Relaxed structures: Fm-3m CsF(100) on F-43m TmNiSb(110)

6 cells of CsF(100) on 4 of TmNiSb(110), with [001] along [001]; the film is strained by +4.8% and −1.2% in the plane and −0.4% along its normal. The learned potential PET-MAD placed the film on the substrate, for up to three pairs of terminations. DFT then relaxed up to 6 Å on each side of the interface, with the rest of the substrate held and the rest of the film rigid, and the same atoms of each slab alone.

The interface (42 Cs, 42 F, 40 Ni, 40 Sb and 40 Tm atoms), relaxed in r2SCAN+rVV10:
204
Lattice="0 6.2332 0 -17.6303 0 0 0 0 56" pbc="T T F"
Sb -15.427 0.06 7.173
Sb -11.019 0.06 7.173
Sb -6.612 0.06 7.173
Sb -2.204 0.06 7.173
Tm -15.43 3.171 7.227
Tm -11.022 3.171 7.227
Tm -6.614 3.171 7.227
Tm -2.207 3.171 7.227
Ni -13.226 1.489 7.426
Ni -8.819 1.489 7.426
Ni -4.411 1.489 7.426
Ni -0.004 1.489 7.426
Tm -13.223 0.003 9.505
Tm -8.815 0.003 9.505
Tm -4.407 0.003 9.505
Tm 0 0.003 9.505
Sb -13.225 3.13 9.48
Sb -8.817 3.13 9.48
Sb -4.41 3.13 9.48
Sb -0.002 3.13 9.48
Ni -15.427 4.648 9.5
Ni -11.02 4.648 9.5
Ni -6.612 4.648 9.5
Ni -2.204 4.648 9.5
Sb -15.427 0 11.748
Sb -11.019 0 11.748
Sb -6.611 0 11.748
Sb -2.204 0 11.748
Ni -13.223 1.558 11.748
Ni -8.815 1.558 11.748
Ni -4.408 1.558 11.748
Ni 0 1.558 11.748
Tm -15.427 3.117 11.748
Tm -11.019 3.117 11.748
Tm -6.611 3.117 11.748
Tm -2.204 3.117 11.748
Tm -13.223 0 13.952
Tm -8.815 0 13.952
Tm -4.408 0 13.952
Tm 0 0 13.952
Sb -13.223 3.117 13.952
Sb -8.815 3.117 13.952
Sb -4.408 3.117 13.952
Sb 0 3.117 13.952
Ni -15.427 4.675 13.952
Ni -11.019 4.675 13.952
Ni -6.611 4.675 13.952
Ni -2.204 4.675 13.952
Sb -15.427 0 16.156
Sb -11.019 0 16.156
Sb -6.611 0 16.156
Sb -2.204 0 16.156
Ni -13.223 1.558 16.156
Ni -8.815 1.558 16.156
Ni -4.408 1.558 16.156
Ni 0 1.558 16.156
Tm -15.427 3.117 16.156
Tm -11.019 3.117 16.156
Tm -6.611 3.117 16.156
Tm -2.204 3.117 16.156
Tm -13.223 0 18.36
Tm -8.815 0 18.36
Tm -4.408 0 18.36
Tm 0 0 18.36
Sb -13.223 3.117 18.36
Sb -8.815 3.117 18.36
Sb -4.408 3.117 18.36
Sb 0 3.117 18.36
Ni -15.427 4.675 18.36
Ni -11.019 4.675 18.36
Ni -6.611 4.675 18.36
Ni -2.204 4.675 18.36
Sb -15.427 0 20.563
Sb -11.019 0 20.563
Sb -6.611 0 20.563
Sb -2.204 0 20.563
Ni -13.223 1.558 20.563
Ni -8.815 1.558 20.563
Ni -4.408 1.558 20.563
Ni 0 1.558 20.563
Tm -15.427 3.117 20.563
Tm -11.019 3.117 20.563
Tm -6.611 3.117 20.563
Tm -2.204 3.117 20.563
Sb -8.826 3.113 22.747
Ni -11.036 4.681 22.748
Ni -6.616 4.687 22.741
Tm -4.408 0.002 22.773
Sb -13.24 3.106 22.76
Sb -4.412 3.122 22.756
Sb -0.01 3.111 22.768
Ni -15.441 4.677 22.765
Ni -2.209 4.684 22.761
Tm -13.242 6.221 22.784
Tm -8.832 6.223 22.762
Tm -0.006 6.227 22.791
Ni -8.838 1.525 24.912
Ni -4.424 1.538 24.944
Tm -11.044 3.11 24.939
Tm -6.632 3.113 24.936
Sb -15.448 0.028 25.034
Sb -11.044 0.025 24.987
Sb -6.628 0.024 24.95
Sb -2.228 0.04 25.009
Ni -13.25 1.51 24.956
Ni -0.024 1.517 24.974
Tm -15.446 3.115 24.969
Tm -2.225 3.127 24.968
Ni -6.64 4.585 26.908
Ni -15.459 4.611 27.017
Ni -11.032 4.605 26.96
Ni -2.263 4.625 26.991
Tm -4.521 0.025 27.228
Sb -13.247 3.094 27.192
Sb -8.865 3.106 27.157
Sb -0.026 3.091 27.213
Sb -4.436 3.159 27.231
Tm -8.782 6.185 27.175
Tm -13.202 6.163 27.284
Tm -0.084 6.157 27.286
F -8.234 6.162 29.198
F -4.916 0.181 29.3
F -12.99 6.041 29.415
F -0.411 5.995 29.427
Cs -7.05 2.23 30.19
Cs -3.089 4.798 30.352
Cs -15.48 5.047 30.408
Cs -10.34 5.119 30.557
Cs -0.514 2.142 30.729
Cs -12.722 2.223 30.76
F -15.516 1.762 31.173
F -9.884 2.337 31.169
F -3.982 5.098 33.694
Cs -7.028 5.18 33.727
Cs -9.859 2.048 33.84
Cs -4.069 2.012 33.795
F -6.883 2.11 33.836
F -1.163 2.139 33.761
F -15.811 5.112 33.789
F -9.956 5.195 33.8
Cs -15.751 2.047 33.885
F -12.853 2.125 33.87
Cs -12.862 5.221 33.864
Cs -1.049 5.211 33.885
F -15.779 2.075 36.76
Cs -12.84 2.075 36.76
F -9.902 2.075 36.76
Cs -6.964 2.075 36.76
F -4.025 2.075 36.76
Cs -1.087 2.075 36.76
Cs -15.779 5.191 36.76
F -12.84 5.191 36.76
Cs -9.902 5.191 36.76
F -6.964 5.191 36.76
Cs -4.025 5.191 36.76
F -1.087 5.191 36.76
Cs -15.779 2.075 39.723
F -12.84 2.075 39.723
Cs -9.902 2.075 39.723
F -6.964 2.075 39.723
Cs -4.025 2.075 39.723
F -1.087 2.075 39.723
F -15.779 5.191 39.723
Cs -12.84 5.191 39.723
F -9.902 5.191 39.723
Cs -6.964 5.191 39.723
F -4.025 5.191 39.723
Cs -1.087 5.191 39.723
F -15.779 2.075 42.686
Cs -12.84 2.075 42.686
F -9.902 2.075 42.686
Cs -6.964 2.075 42.686
F -4.025 2.075 42.686
Cs -1.087 2.075 42.686
Cs -15.779 5.191 42.686
F -12.84 5.191 42.686
Cs -9.902 5.191 42.686
F -6.964 5.191 42.686
Cs -4.025 5.191 42.686
F -1.087 5.191 42.686
Cs -15.77 2.083 45.655
F -12.843 2.074 45.712
Cs -9.893 2.083 45.655
F -6.966 2.074 45.712
Cs -4.017 2.083 45.655
F -1.09 2.074 45.712
F -15.782 5.191 45.712
Cs -12.832 5.2 45.655
F -9.905 5.191 45.712
Cs -6.955 5.2 45.655
F -4.028 5.191 45.712
Cs -1.078 5.2 45.655
F -15.783 2.071 48.541
F -9.906 2.071 48.541
F -4.029 2.071 48.541
F -12.844 5.188 48.541
F -6.967 5.188 48.541
F -1.091 5.188 48.541
Cs -12.841 2.075 48.642
Cs -6.965 2.075 48.642
Cs -1.088 2.075 48.642
Cs -15.78 5.192 48.642
Cs -9.903 5.192 48.642
Cs -4.026 5.192 48.642

The strained slab of Fm-3m CsF(100) alone (42 Cs and 42 F atoms), relaxed in r2SCAN+rVV10:
84
Lattice="0 6.2332 0 -17.6303 0 0 0 0 32" pbc="T T F"
Cs -12.959 2.059 7.078
Cs -7.071 2.063 7.07
Cs -1.189 2.058 7.07
Cs -15.888 5.165 7.067
Cs -10.013 5.187 7.073
Cs -4.137 5.176 7.075
F -15.887 2.049 7.175
F -10.012 2.07 7.163
F -4.145 2.06 7.171
F -12.954 5.173 7.173
F -7.073 5.18 7.177
F -1.197 5.176 7.165
F -12.96 2.09 10.011
F -7.072 2.069 10.006
F -1.2 2.081 10.012
F -15.894 5.18 10.007
F -10.012 5.216 10.007
F -4.141 5.186 10.007
Cs -15.892 2.072 10.078
Cs -10.004 2.086 10.065
Cs -4.133 2.072 10.071
Cs -12.945 5.2 10.071
Cs -7.067 5.188 10.075
Cs -1.191 5.189 10.068
F -15.881 2.058 13.051
Cs -12.942 2.058 13.051
F -10.004 2.058 13.051
Cs -7.066 2.058 13.051
F -4.127 2.058 13.051
Cs -1.189 2.058 13.051
Cs -15.881 5.175 13.051
F -12.942 5.175 13.051
Cs -10.004 5.175 13.051
F -7.066 5.175 13.051
Cs -4.127 5.175 13.051
F -1.189 5.175 13.051
Cs -15.881 2.058 16.014
F -12.942 2.058 16.014
Cs -10.004 2.058 16.014
F -7.066 2.058 16.014
Cs -4.127 2.058 16.014
F -1.189 2.058 16.014
F -15.881 5.175 16.014
Cs -12.942 5.175 16.014
F -10.004 5.175 16.014
Cs -7.066 5.175 16.014
F -4.127 5.175 16.014
Cs -1.189 5.175 16.014
F -15.881 2.058 18.977
Cs -12.942 2.058 18.977
F -10.004 2.058 18.977
Cs -7.066 2.058 18.977
F -4.127 2.058 18.977
Cs -1.189 2.058 18.977
Cs -15.881 5.175 18.977
F -12.942 5.175 18.977
Cs -10.004 5.175 18.977
F -7.066 5.175 18.977
Cs -4.127 5.175 18.977
F -1.189 5.175 18.977
Cs -15.872 2.067 21.947
Cs -9.995 2.067 21.947
Cs -4.119 2.067 21.947
Cs -12.934 5.183 21.947
Cs -7.057 5.183 21.947
Cs -1.18 5.183 21.947
F -12.945 2.057 22.003
F -7.068 2.057 22.003
F -1.192 2.057 22.003
F -15.884 5.174 22.003
F -10.007 5.174 22.003
F -4.13 5.174 22.003
F -15.884 2.054 24.833
F -10.008 2.054 24.833
F -4.131 2.054 24.833
F -12.946 5.171 24.833
F -7.069 5.171 24.833
F -1.193 5.171 24.833
Cs -12.943 2.058 24.933
Cs -7.067 2.058 24.933
Cs -1.19 2.058 24.933
Cs -15.882 5.175 24.933
Cs -10.005 5.175 24.933
Cs -4.128 5.175 24.933
